Relaxed structures from a DFT study of the fcc Rh(111) / 15 atomic planes of N-terminated rock-salt TiN(111) / fcc Rh(111) junction

They can include metastable forms and reference structures, such as a clean host or a free molecule. Learned potentials proposed many of the starting structures, and made any amorphous part.

The stack (N56Rh89Ti49), relaxed in r2SCAN under constraints:
194
Lattice="8.0143 0 0 -4.0072 6.9406 0 0 0 51" pbc="T T F"
Rh 0 1.542 6.5
Rh 2.671 1.542 6.5
Rh 5.343 1.542 6.5
Rh -1.336 3.856 6.5
Rh 1.336 3.856 6.5
Rh 4.007 3.856 6.5
Rh -2.671 6.169 6.5
Rh 0 6.169 6.5
Rh 2.671 6.169 6.5
Rh 1.336 0.771 8.702
Rh 4.007 0.771 8.702
Rh 6.679 0.771 8.702
Rh 0 3.085 8.702
Rh 2.671 3.085 8.702
Rh 5.343 3.085 8.702
Rh -1.336 5.398 8.702
Rh 1.336 5.398 8.702
Rh 4.007 5.398 8.702
Rh 0.003 0.003 10.877
Rh 5.348 0.004 10.88
Rh -1.334 2.317 10.879
Rh 1.332 2.312 10.879
Rh 4.003 2.315 10.88
Rh -2.669 4.623 10.877
Rh 0.003 4.624 10.879
Rh 2.667 4.628 10.878
Rh -1.335 6.935 10.879
Rh 5.367 1.531 13.087
Rh -0.019 1.571 13.103
Rh 2.673 1.569 13.085
Rh 1.326 3.826 13.103
Rh -1.302 3.86 13.107
Rh 4.056 3.859 13.084
Rh 2.65 6.131 13.085
Rh -2.693 6.21 13.082
Rh -0.02 6.157 13.086
Rh 4.007 0.768 15.236
Rh 1.305 0.945 15.24
Rh 5.509 3.023 15.246
Rh 1.197 5.276 15.246
Rh 4.005 5.402 15.205
Rh 6.663 0.663 15.297
Rh 2.777 3.124 15.293
Rh -1.422 5.461 15.293
N 1.158 1.712 17.104
N 6.283 2.731 17.096
N 3.421 3.747 17.117
N 0.599 4.727 17.1
N -2.298 5.67 17.113
N 2.91 6.693 17.104
N 4.016 0.744 17.206
Ti 2.286 0.391 18.031
Ti -0.569 1.425 18.003
Ti 4.574 2.42 18.032
Ti 1.709 3.373 18.004
Ti -1.115 4.372 17.996
Ti 1.181 6.362 18.031
Ti 4.016 5.372 18.106
N 0.589 0.081 19.398
N 5.742 1.074 19.399
N 2.865 2.069 19.401
N 0.008 3.056 19.378
N 5.156 4.039 19.397
N 2.294 5.046 19.398
N -0.566 6.022 19.399
Ti 4.017 0.741 20.583
Ti 1.153 1.72 20.572
Ti 6.296 2.73 20.57
Ti 3.429 3.711 20.597
Ti 0.59 4.712 20.57
Ti -2.271 5.688 20.596
Ti 2.874 6.703 20.597
N 2.3 0.411 21.789
N -0.563 1.406 21.789
N 4.589 2.392 21.789
N 1.722 3.383 21.79
N -1.133 4.373 21.789
N 4.016 5.367 21.791
N 1.152 6.359 21.789
Ti 0.585 0.076 23.002
Ti 5.735 1.07 22.996
Ti 2.871 2.063 22.997
Ti 0.008 3.054 22.989
Ti 5.156 4.043 23.002
Ti 2.299 5.042 23.002
Ti -0.565 6.028 22.996
N 4.017 0.739 24.218
N 1.154 1.732 24.218
N 6.308 2.722 24.218
N 3.443 3.713 24.22
N 0.581 4.704 24.218
N -2.279 5.696 24.22
N 2.872 6.69 24.221
Ti 2.3 0.408 25.427
Ti -0.562 1.398 25.428
Ti 4.59 2.39 25.427
Ti 1.729 3.382 25.429
Ti -1.136 4.375 25.429
Ti 4.017 5.366 25.426
Ti 1.154 6.357 25.427
N 0.582 0.075 26.637
N 5.734 1.068 26.637
N 2.873 2.059 26.637
N 0.01 3.051 26.631
N 5.161 4.045 26.636
N 2.303 5.035 26.637
N -0.561 6.027 26.637
Ti 4.018 0.737 27.857
Ti 1.15 1.729 27.852
Ti 6.31 2.725 27.853
Ti 3.448 3.71 27.86
Ti 0.588 4.697 27.851
Ti -2.276 5.698 27.858
Ti 2.87 6.687 27.861
N 2.301 0.404 29.064
N -0.56 1.39 29.063
N 4.589 2.39 29.065
N 1.734 3.385 29.063
N -1.141 4.375 29.063
N 4.017 5.364 29.069
N 1.158 6.357 29.064
Ti 0.011 3.048 30.237
Ti 0.591 0.064 30.286
Ti 5.736 1.086 30.27
Ti 2.861 2.051 30.266
Ti 5.151 4.041 30.287
Ti 2.304 5.044 30.292
Ti -0.543 6.015 30.264
N 4.02 0.737 31.441
N 1.151 1.738 31.454
N 6.315 2.72 31.457
N 3.453 3.721 31.482
N 0.58 4.693 31.46
N -2.285 5.691 31.472
N 2.875 6.676 31.48
Ti 2.318 0.376 32.814
Ti -0.533 1.407 32.767
Ti 4.565 2.393 32.83
Ti 1.702 3.387 32.763
Ti -1.132 4.346 32.755
Ti 1.174 6.383 32.831
Ti 4.017 5.355 32.92
N 0.609 0.098 33.749
N 5.744 1.11 33.686
N 2.835 2.043 33.669
N -0.534 6.001 33.674
N 0.01 3.044 33.843
N 5.196 4.012 33.798
N 2.251 5.029 33.799
Rh 1.353 3.905 35.522
Rh 5.346 1.541 35.597
Rh -0.036 1.611 35.564
Rh 2.685 1.624 35.61
Rh -1.376 3.925 35.552
Rh 4.064 3.906 35.575
Rh -0.069 6.214 35.601
Rh 2.616 6.156 35.583
Rh -2.74 6.305 35.561
Rh 5.314 0.04 37.784
Rh 2.646 0.058 37.782
Rh 7.971 0.068 37.758
Rh -1.355 2.367 37.782
Rh 1.316 2.373 37.774
Rh 3.999 2.365 37.785
Rh -2.675 4.697 37.765
Rh -0.026 4.667 37.769
Rh 2.652 4.653 37.759
Rh 1.316 0.822 39.979
Rh 3.988 0.82 39.977
Rh 6.668 0.818 39.98
Rh -0.02 3.136 39.981
Rh 2.648 3.144 39.976
Rh 5.323 3.132 39.98
Rh -1.363 5.441 39.975
Rh 1.313 5.45 39.982
Rh 3.985 5.447 39.978
Rh -0.021 1.593 42.158
Rh 2.651 1.593 42.158
Rh 5.322 1.593 42.158
Rh -1.357 3.906 42.158
Rh 1.315 3.906 42.158
Rh 3.986 3.906 42.158
Rh -2.692 6.22 42.158
Rh -0.021 6.22 42.158
Rh 2.651 6.22 42.158
Rh -0.021 0.05 44.359
Rh 2.651 0.05 44.359
Rh 5.322 0.05 44.359
Rh -1.357 2.364 44.359
Rh 1.315 2.364 44.359
Rh 3.986 2.364 44.359
Rh -2.692 4.678 44.359
Rh -0.021 4.678 44.359
Rh 2.651 4.678 44.359

The stack (N56Rh89Ti49), relaxed in r2SCAN under constraints:
194
Lattice="8.0143 0 0 -4.0072 6.9406 0 0 0 51" pbc="T T F"
Rh 0 1.542 6.5
Rh 2.671 1.542 6.5
Rh 5.343 1.542 6.5
Rh -1.336 3.856 6.5
Rh 1.336 3.856 6.5
Rh 4.007 3.856 6.5
Rh -2.671 6.169 6.5
Rh 0 6.169 6.5
Rh 2.671 6.169 6.5
Rh 1.336 0.771 8.702
Rh 4.007 0.771 8.702
Rh 6.679 0.771 8.702
Rh 0 3.085 8.702
Rh 2.671 3.085 8.702
Rh 5.343 3.085 8.702
Rh -1.336 5.398 8.702
Rh 1.336 5.398 8.702
Rh 4.007 5.398 8.702
Rh 2.676 0.003 10.88
Rh 5.346 0.003 10.878
Rh 1.331 2.315 10.88
Rh 4.009 2.317 10.88
Rh 6.674 2.312 10.88
Rh -2.669 4.623 10.88
Rh -0.005 4.628 10.878
Rh 2.674 4.623 10.877
Rh 4.008 6.935 10.88
Rh 2.694 1.531 13.087
Rh 0.001 1.569 13.087
Rh 5.323 1.57 13.104
Rh -1.347 3.826 13.105
Rh 1.383 3.858 13.083
Rh 4.041 3.861 13.106
Rh -0.022 6.129 13.086
Rh -2.692 6.157 13.087
Rh 2.649 6.211 13.085
Rh 1.335 0.77 15.238
Rh 6.645 0.949 15.244
Rh 2.839 3.022 15.244
Rh -1.474 5.279 15.246
Rh 1.337 5.399 15.205
Rh 3.991 0.661 15.296
Rh 0.103 3.126 15.295
Rh 3.921 5.464 15.296
N 6.489 1.734 17.102
N 3.598 2.755 17.102
N 0.738 3.77 17.116
N -2.087 4.749 17.102
N 3.032 5.691 17.112
N 0.222 6.718 17.113
N 1.331 0.766 17.208
Ti 7.615 0.411 18.033
Ti 4.761 1.449 18.005
Ti 1.89 2.442 18.034
Ti -0.975 3.394 18.003
Ti 4.215 4.395 18.004
Ti -1.504 6.385 18.034
Ti 1.331 5.394 18.109
N 5.919 0.105 19.401
N 3.056 1.098 19.403
N 0.179 2.093 19.403
N 5.338 3.079 19.381
N 2.471 4.063 19.402
N -0.391 5.069 19.402
N -3.251 6.046 19.403
Ti 1.33 0.764 20.586
Ti 6.482 1.744 20.574
Ti 3.61 2.754 20.576
Ti 0.743 3.736 20.599
Ti -2.094 4.736 20.574
Ti 3.057 5.712 20.599
Ti 0.189 6.727 20.6
N 7.628 0.435 21.793
N 4.766 1.43 21.793
N 1.903 2.416 21.793
N -0.963 3.407 21.793
N 4.196 4.398 21.793
N 1.33 5.392 21.797
N -1.534 6.384 21.793
Ti 5.913 0.102 23.007
Ti 3.049 1.093 23.001
Ti 0.187 2.089 23.001
Ti 5.337 3.078 22.994
Ti 2.471 4.067 23.007
Ti -0.388 5.066 23.007
Ti -3.252 6.051 23.001
N 1.33 0.763 24.224
N 6.483 1.756 24.224
N 3.621 2.747 24.224
N 0.756 3.738 24.225
N -2.104 4.729 24.223
N 3.049 5.721 24.225
N 0.186 6.714 24.225
Ti 7.627 0.433 25.435
Ti 4.763 1.423 25.433
Ti 1.903 2.417 25.434
Ti -0.96 3.406 25.432
Ti 4.196 4.4 25.433
Ti 1.331 5.389 25.43
Ti -1.531 6.382 25.433
N 5.909 0.102 26.64
N 3.048 1.094 26.643
N 0.188 2.085 26.64
N 5.337 3.076 26.642
N 2.476 4.067 26.642
N -0.386 5.059 26.642
N -3.249 6.049 26.64
Ti 1.333 0.757 27.859
Ti 6.488 1.757 27.86
Ti 3.622 2.745 27.87
Ti 0.759 3.735 27.865
Ti -2.105 4.728 27.864
Ti 3.045 5.721 27.86
Ti 0.189 6.713 27.865
N 7.628 0.431 29.068
N 4.763 1.425 29.073
N 1.907 2.416 29.073
N -0.959 3.408 29.072
N 4.193 4.393 29.073
N 1.331 5.387 29.072
N -1.528 6.38 29.072
Ti 5.905 0.108 30.265
Ti 3.039 1.09 30.292
Ti 0.196 2.084 30.266
Ti 5.347 3.068 30.29
Ti 2.479 4.077 30.291
Ti -0.385 5.059 30.276
Ti -3.251 6.041 30.265
N 1.333 0.757 31.465
N 6.486 1.756 31.464
N 3.621 2.744 31.486
N 0.763 3.731 31.465
N -2.109 4.726 31.465
N 3.044 5.719 31.465
N 0.189 6.716 31.466
Ti 7.628 0.43 32.761
Ti -0.938 3.385 32.83
Ti 1.337 5.416 32.831
Ti -1.559 6.372 32.829
Ti 4.748 1.414 32.852
Ti 1.906 2.432 32.853
Ti 4.208 4.385 32.85
N -0.387 5.058 33.671
N 5.923 0.132 33.756
N 3.012 1.069 33.758
N 0.207 2.056 33.752
N 5.376 3.054 33.755
N 2.475 4.109 33.757
N -3.282 6.043 33.754
Rh 5.032 0.389 35.581
Rh 2.364 0.468 35.609
Rh 0.869 2.688 35.579
Rh 6.207 2.794 35.61
Rh 2.273 4.959 35.611
Rh 4.942 5.143 35.58
Rh 7.621 0.427 35.701
Rh 3.613 2.74 35.735
Rh -0.392 5.054 35.655
Rh -0.422 1.976 37.83
Rh 2.266 1.979 37.84
Rh 4.946 1.953 37.839
Rh -1.738 4.3 37.822
Rh 0.931 4.264 37.822
Rh 3.63 4.285 37.84
Rh -3.044 6.617 37.829
Rh -0.374 6.594 37.822
Rh 2.286 6.566 37.83
Rh 0.948 1.194 40.035
Rh 3.614 1.198 40.041
Rh 6.285 1.204 40.036
Rh -0.388 3.511 40.033
Rh 2.278 3.51 40.041
Rh 4.948 3.51 40.041
Rh -1.733 5.819 40.033
Rh 0.938 5.829 40.033
Rh 3.607 5.821 40.036
Rh 2.277 0.425 42.216
Rh 4.949 0.425 42.216
Rh 7.62 0.425 42.216
Rh 0.941 2.739 42.216
Rh 3.613 2.739 42.216
Rh 6.284 2.739 42.216
Rh -0.394 5.052 42.216
Rh 2.277 5.052 42.216
Rh 4.949 5.052 42.216
Rh -0.394 1.968 44.418
Rh 2.277 1.968 44.418
Rh 4.949 1.968 44.418
Rh -1.73 4.281 44.418
Rh 0.941 4.281 44.418
Rh 3.613 4.281 44.418
Rh -3.066 6.595 44.418
Rh -0.394 6.595 44.418
Rh 2.277 6.595 44.418

One of the parted halves (N56Rh45Ti49), relaxed in r2SCAN with the first 18 atoms held:
150
Lattice="8.0143 0 0 -4.0072 6.9406 0 0 0 51" pbc="T T F"
Rh 0 1.542 6.5
Rh 2.671 1.542 6.5
Rh 5.343 1.542 6.5
Rh -1.336 3.856 6.5
Rh 1.336 3.856 6.5
Rh 4.007 3.856 6.5
Rh -2.671 6.169 6.5
Rh 0 6.169 6.5
Rh 2.671 6.169 6.5
Rh 1.336 0.771 8.702
Rh 4.007 0.771 8.702
Rh 6.679 0.771 8.702
Rh 0 3.085 8.702
Rh 2.671 3.085 8.702
Rh 5.343 3.085 8.702
Rh -1.336 5.398 8.702
Rh 1.336 5.398 8.702
Rh 4.007 5.398 8.702
Rh 0 0 10.876
Rh 5.345 0 10.876
Rh -1.335 2.312 10.876
Rh 1.33 2.316 10.882
Rh 4.007 2.306 10.882
Rh -2.667 4.622 10.884
Rh 0.004 4.632 10.884
Rh 2.679 4.63 10.881
Rh -1.34 6.94 10.884
Rh 0.014 1.53 13.077
Rh 2.702 1.534 13.087
Rh 5.348 1.557 13.077
Rh 1.317 3.834 13.087
Rh -1.354 3.856 13.094
Rh 4 3.884 13.086
Rh -2.658 6.186 13.094
Rh 0.011 6.15 13.095
Rh 2.657 6.166 13.077
Rh 6.682 0.771 15.182
Rh 2.672 3.084 15.215
Rh 4.088 0.715 15.307
Rh 1.413 0.819 15.336
Rh -0.081 3.04 15.306
Rh 5.264 3.12 15.332
Rh 1.346 5.307 15.338
Rh -1.333 5.395 15.261
Rh 4.016 5.491 15.303
N 4.937 0.44 17.155
N 2.089 1.438 17.163
N -0.715 2.424 17.156
N 4.388 3.363 17.162
N 1.573 4.39 17.156
N -1.323 5.379 17.243
N 3.83 6.327 17.162
Ti 3.236 0.11 18.084
Ti 0.391 1.062 18.063
Ti 5.563 2.079 18.059
Ti -0.152 4.063 18.085
Ti 4.968 5.019 18.083
Ti 2.096 6.048 18.063
Ti 2.683 3.065 18.153
N 6.692 0.751 19.427
N 3.827 1.738 19.447
N 0.966 2.738 19.448
N -1.897 3.719 19.447
N 3.262 4.715 19.448
N 0.401 5.708 19.447
N -2.471 6.704 19.449
Ti 4.966 0.426 20.62
Ti 2.101 1.409 20.647
Ti -0.741 2.403 20.62
Ti 4.408 3.385 20.646
Ti 1.543 4.393 20.647
Ti -1.322 5.376 20.636
Ti 3.826 6.356 20.621
N 3.259 0.086 21.838
N 0.391 1.077 21.838
N 5.551 2.068 21.838
N 2.685 3.062 21.842
N -0.18 4.053 21.839
N 4.976 5.047 21.838
N 2.113 6.041 21.838
Ti 6.693 0.748 23.04
Ti -1.897 3.722 23.045
Ti 0.397 5.705 23.046
Ti -2.466 6.699 23.045
Ti 3.826 1.736 23.05
Ti 0.968 2.737 23.05
Ti 3.262 4.712 23.05
N 4.976 0.417 24.268
N 2.111 1.407 24.27
N -0.75 2.399 24.267
N 4.404 3.39 24.269
N 1.54 4.385 24.27
N -1.322 5.374 24.268
N 3.83 6.366 24.267
Ti 3.259 0.085 25.481
Ti 0.396 1.075 25.479
Ti 5.548 2.07 25.479
Ti 2.686 3.06 25.477
Ti -0.177 4.05 25.48
Ti 4.975 5.044 25.481
Ti 2.111 6.034 25.479
N 6.693 0.746 26.68
N 3.83 1.737 26.681
N 0.968 2.729 26.681
N -1.894 3.721 26.681
N 3.258 4.711 26.681
N 0.395 5.703 26.681
N -2.466 6.695 26.681
Ti 4.977 0.414 27.897
Ti 2.112 1.405 27.897
Ti -0.75 2.396 27.897
Ti 4.404 3.387 27.897
Ti 1.541 4.382 27.898
Ti -1.322 5.371 27.896
Ti 3.831 6.364 27.898
N 3.258 0.084 29.116
N 0.396 1.075 29.117
N 5.547 2.067 29.116
N 2.685 3.058 29.116
N -0.177 4.05 29.116
N 4.975 5.041 29.116
N 2.113 6.032 29.117
Ti 6.693 0.745 30.342
Ti 3.832 1.737 30.346
Ti 0.968 2.728 30.345
Ti -1.893 3.719 30.345
Ti 3.258 4.711 30.344
Ti 0.397 5.703 30.346
Ti -2.467 6.695 30.345
N 4.974 0.412 31.454
N 2.112 1.404 31.454
N -0.75 2.396 31.454
N 4.402 3.387 31.454
N 1.54 4.379 31.454
N -1.323 5.371 31.454
N 3.83 6.362 31.454
Ti 3.257 0.08 32.999
Ti 0.394 1.072 32.998
Ti 5.546 2.064 32.998
Ti 2.684 3.055 32.998
Ti -0.178 4.046 32.999
Ti 4.973 5.038 32.999
Ti 2.111 6.03 32.998
N 6.691 0.742 33.728
N 3.829 1.733 33.729
N 0.967 2.725 33.729
N -1.896 3.716 33.729
N 3.256 4.708 33.729
N 0.394 5.699 33.729
N -2.468 6.691 33.729

One of the parted halves (Rh45), relaxed in r2SCAN with the first 18 atoms held:
45
Lattice="8.0143 0 0 -4.0072 6.9406 0 0 0 51" pbc="T T F"
Rh 1.139 1.763 42.257
Rh 3.811 1.763 42.257
Rh 6.482 1.763 42.257
Rh -0.197 4.076 42.257
Rh 2.475 4.076 42.257
Rh 5.146 4.076 42.257
Rh -1.532 6.39 42.257
Rh 1.139 6.39 42.257
Rh 3.811 6.39 42.257
Rh 1.139 0.22 44.459
Rh 3.811 0.22 44.459
Rh 6.482 0.22 44.459
Rh -0.197 2.534 44.459
Rh 2.475 2.534 44.459
Rh 5.146 2.534 44.459
Rh -1.532 4.848 44.459
Rh 1.139 4.848 44.459
Rh 3.811 4.848 44.459
Rh 1.139 1.767 35.708
Rh 3.812 1.766 35.706
Rh 6.482 1.768 35.707
Rh -0.195 4.08 35.708
Rh 2.476 4.081 35.707
Rh 5.146 4.081 35.707
Rh -1.531 6.396 35.708
Rh 1.139 6.394 35.706
Rh 3.812 6.393 35.707
Rh 1.14 0.222 37.867
Rh 3.811 0.222 37.867
Rh 6.482 0.223 37.868
Rh -0.196 2.536 37.867
Rh 2.475 2.537 37.867
Rh 5.147 2.536 37.868
Rh 1.14 4.849 37.867
Rh 3.811 4.849 37.867
Rh -1.532 4.85 37.867
Rh -0.196 0.992 40.065
Rh 2.475 0.993 40.065
Rh 5.146 0.992 40.065
Rh -1.532 3.306 40.065
Rh 1.139 3.306 40.065
Rh 3.811 3.306 40.065
Rh -2.868 5.619 40.064
Rh -0.196 5.62 40.065
Rh 2.475 5.62 40.065
